Relaxed surfaces of WC2Ti2B2 (P-6m2)

Miller indices refer to the conventional cell with roughly a = 3.0 Å, c = 8.6 Å. A slab's termination, or an adsorbate's site, needn't be the most stable one. Unless it was free, the lattice is the bulk crystal's, which may come from another functional.

A (10-13) slab (12 B, 12 C, 12 Ti and 6 W atoms), relaxed in r2SCAN with the first 14 atoms held:
42
Lattice="3.0157 0 0 1.5079 11.518 0 0 0 25.2688" pbc="T T F"
B 1.508 11.059 11.199
Ti 1.508 8.648 11.337
Ti 1.508 1.359 11.699
C 1.508 6.544 11.76
B 3.016 10.467 11.837
C 3.016 2.871 11.914
W 1.508 4.412 12.156
B 3.016 9.282 13.113
Ti 3.016 6.871 13.251
Ti 1.508 11.101 13.613
C 3.016 4.767 13.674
C 1.508 1.095 13.828
B 1.508 8.69 13.751
W 3.016 2.635 14.07
B 3.016 3.181 7.475
Ti 3.016 0.657 7.677
B 1.508 2.504 7.783
Ti 1.508 5.056 7.91
C 1.508 10.047 7.893
C 3.016 6.532 7.981
W 1.508 8.107 8.458
B 1.508 1.334 9.282
Ti 3.016 10.456 9.4
Ti 3.016 3.152 9.784
B 3.016 0.726 9.91
C 3.016 8.313 9.889
C 1.508 4.639 9.972
W 3.016 6.162 10.264
B 1.508 7.467 15.043
Ti 1.508 5.055 15.143
Ti 3.016 9.246 15.475
C 1.508 2.979 15.634
B 3.016 6.879 15.731
C 1.508 10.807 15.675
W 1.508 0.879 15.992
Ti 3.016 3.176 17.12
B 3.016 5.66 17.107
Ti 1.508 7.547 17.371
C 3.016 1.14 17.548
B 1.508 5.029 17.544
W 1.508 10.516 17.609
C 3.016 9.099 17.773

A (10-12) slab (10 B, 10 C, 10 Ti and 5 W atoms), relaxed in r2SCAN with the first 10 atoms held:
35
Lattice="3.0157 0 0 0 9.9277 0 0 0 25.1644" pbc="T T F"
Ti 1.508 9.804 10.991
B 0 1.758 11.131
C 1.508 7.821 11.812
B 0 0.841 12.612
W 1.508 5.805 12.612
C 0 4.247 12.672
Ti 1.508 2.722 12.752
Ti 0 8.43 13.212
B 1.508 0.383 13.352
C 0 6.447 14.033
C 1.508 0.361 7.435
C 0 7.017 8.123
B 0 3.736 8.277
Ti 1.508 5.593 8.343
W 1.508 8.6 8.345
Ti 0 1.196 8.535
B 1.508 3.194 8.774
C 0 9.208 9.656
B 1.508 2.233 10.358
C 1.508 5.601 10.442
W 0 7.148 10.438
Ti 0 4.1 10.545
B 1.508 9.381 14.84
Ti 0 1.283 14.935
C 1.508 2.862 14.887
W 0 4.464 14.855
Ti 1.508 7.075 15.38
B 0 8.935 15.614
C 1.508 5.046 16.304
W 1.508 2.89 16.893
Ti 1.508 9.893 17.11
C 0 1.512 17.241
B 0 8.001 17.177
Ti 0 5.726 17.555
B 1.508 7.503 17.75

A (10-10) slab (8 B, 8 C, 8 Ti and 4 W atoms), relaxed in r2SCAN with the first 14 atoms held:
28
Lattice="3.0157 0 0 0 8.4425 0 0 0 26.0574" pbc="T T F"
C 0 1.293 10.852
B 0 4.221 10.852
C 0 7.149 10.852
Ti 1.508 2.548 11.723
Ti 1.508 5.894 11.723
W 0 0 12.593
B 0 4.221 12.593
C 1.508 1.293 13.464
B 1.508 4.221 13.464
C 1.508 7.149 13.464
Ti 0 2.548 14.335
Ti 0 5.894 14.335
W 1.508 0 15.205
B 1.508 4.221 15.205
W 0 0 7.64
C 1.508 1.376 8.211
C 1.508 7.067 8.211
Ti 0 2.503 9.152
Ti 0 5.939 9.152
W 1.508 0 10.02
B 1.508 4.221 9.977
C 0 1.248 16.142
B 0 4.221 16.09
C 0 7.194 16.142
Ti 1.508 2.494 16.796
Ti 1.508 5.949 16.796
B 0 4.221 17.875
B 1.508 4.221 18.351

A (10-11) slab (10 B, 10 C, 10 Ti and 5 W atoms), relaxed in r2SCAN with the first 12 atoms held:
35
Lattice="3.0157 0 0 1.5079 8.8372 0 0 0 27.1366" pbc="T T F"
B 3.016 3.004 11.944
Ti 1.508 1.148 12.281
W 1.508 7.293 12.36
C 3.016 5.8 12.81
Ti 1.508 4.345 13.27
B 3.016 2.489 13.608
C 3.016 8.272 13.574
B 1.508 2.232 14.439
Ti 3.016 0.376 14.776
W 3.016 6.522 14.855
C 1.508 5.029 15.305
Ti 3.016 3.573 15.766
W 1.508 8.72 7.615
C 3.016 7.251 7.752
Ti 1.508 5.897 8.333
C 1.508 1.005 8.54
B 3.016 4.181 8.716
B 1.508 3.784 9.348
Ti 3.016 1.97 9.682
W 3.016 8.065 9.906
C 1.508 6.565 10.322
Ti 3.016 5.127 10.811
C 3.016 0.228 11.076
B 1.508 3.269 11.104
B 1.508 1.727 16.103
C 1.508 7.459 16.067
B 3.016 1.463 16.936
Ti 3.016 8.412 17.186
W 1.508 5.699 17.448
C 3.016 4.223 17.916
Ti 1.508 2.79 18.164
B 3.016 0.968 18.659
C 3.016 6.691 18.651
B 1.508 0.647 19.362
Ti 1.508 7.747 19.569

A (20-23) slab (18 B, 18 C, 18 Ti and 9 W atoms), relaxed in r2SCAN with the first 27 atoms held:
63
Lattice="3.0157 0 0 1.5079 18.6142 0 0 0 25.6837" pbc="T T F"
W 3.016 7.658 10.924
B 3.016 12.22 11.121
C 1.508 18.322 11.073
C 1.508 6.118 11.169
Ti 1.508 10.336 11.206
Ti 3.016 4.614 11.43
B 1.508 2.73 11.516
W 1.508 16.416 12.108
B 3.016 2.363 12.306
C 1.508 8.465 12.258
Ti 1.508 0.479 12.391
C 3.016 14.876 12.353
Ti 1.508 13.371 12.615
B 3.016 11.487 12.7
W 1.508 6.559 13.293
C 3.016 17.222 13.442
C 3.016 5.019 13.538
B 1.508 11.121 13.49
Ti 3.016 9.236 13.576
Ti 1.508 3.515 13.8
B 3.016 1.63 13.885
W 3.016 15.316 14.477
C 3.016 7.366 14.627
B 1.508 1.264 14.675
C 1.508 13.776 14.722
Ti 1.508 17.994 14.76
Ti 3.016 12.272 14.984
C 3.016 16.984 7.538
C 1.507 10.384 7.593
W 1.508 18.457 7.605
Ti 1.508 15.558 7.919
B 3.016 13.802 8.054
Ti 3.016 11.346 8.602
B 1.508 13.317 8.629
C 1.508 0.836 8.669
C 3.016 7.225 8.663
W 1.508 8.823 8.699
Ti 1.508 5.833 9.08
B 3.016 3.992 9.243
B 1.508 3.513 9.805
W 3.016 17.488 9.784
Ti 3.016 1.654 9.921
C 3.016 9.6 9.931
C 1.508 15.943 9.987
B 1.508 12.587 10.302
Ti 3.016 14.455 10.267
B 1.508 10.404 15.074
W 3.016 5.438 15.767
Ti 1.508 8.151 15.872
B 3.016 10.063 15.886
C 1.508 16.101 15.868
C 1.508 3.884 16.002
Ti 3.016 2.429 16.077
B 1.508 0.528 16.351
W 1.508 14.063 16.723
B 3.016 0.129 17.011
Ti 3.016 16.937 17.032
C 1.508 6.235 17.089
C 3.016 12.735 17.237
Ti 1.508 11.187 17.271
B 3.016 9.334 17.525
Ti 3.016 7.166 18.144
B 1.508 8.905 18.167

A (20-21) slab (16 B, 16 C, 16 Ti and 8 W atoms), relaxed in r2SCAN with the first 24 atoms held:
56
Lattice="3.0157 0 0 1.5079 17.0857 0 0 0 26.5697" pbc="T T F"
W 1.508 7.944 11.242
Ti 3.016 13.902 11.282
B 3.016 3.639 11.457
C 3.016 6.533 11.904
B 1.508 12.116 11.887
Ti 1.508 1.853 12.061
C 3.016 9.089 12.3
W 1.508 16.287 12.532
Ti 1.508 5.16 12.573
B 3.016 11.983 12.747
B 3.016 3.373 13.177
C 3.016 14.876 13.195
Ti 1.508 10.196 13.352
C 1.508 0.347 13.59
W 3.016 7.545 13.823
Ti 1.508 13.503 13.863
B 1.508 3.24 14.038
C 1.508 6.133 14.485
B 3.016 11.716 14.468
Ti 3.016 1.453 14.642
C 1.508 8.69 14.881
W 3.016 15.888 15.113
Ti 3.016 4.761 15.154
B 1.508 11.583 15.328
W 1.508 17.055 7.641
C 3.016 15.619 7.985
C 1.508 1.238 8.42
Ti 1.508 14.323 8.733
W 3.016 8.252 8.895
C 1.508 6.804 9.254
B 3.016 12.681 9.359
Ti 3.016 2.202 9.517
C 1.508 9.502 9.647
Ti 3.016 5.582 10.04
W 3.016 16.671 9.992
B 1.508 12.373 10.056
B 1.508 3.765 10.595
C 1.508 15.255 10.622
Ti 3.016 10.621 10.655
C 3.016 0.75 11.008
B 1.508 2.976 15.754
C 1.508 14.473 15.835
Ti 3.016 9.779 15.868
C 1.508 16.972 16.227
Ti 3.016 13.108 16.335
W 1.508 7.19 16.506
B 3.016 2.841 16.631
Ti 1.508 1.024 17.064
B 1.508 11.383 17.103
C 3.016 5.791 17.176
Ti 1.508 4.448 17.594
C 3.016 8.319 17.568
B 3.016 11.172 17.847
Ti 1.508 9.497 18.327
B 3.016 2.566 18.394
B 1.508 2.501 18.861
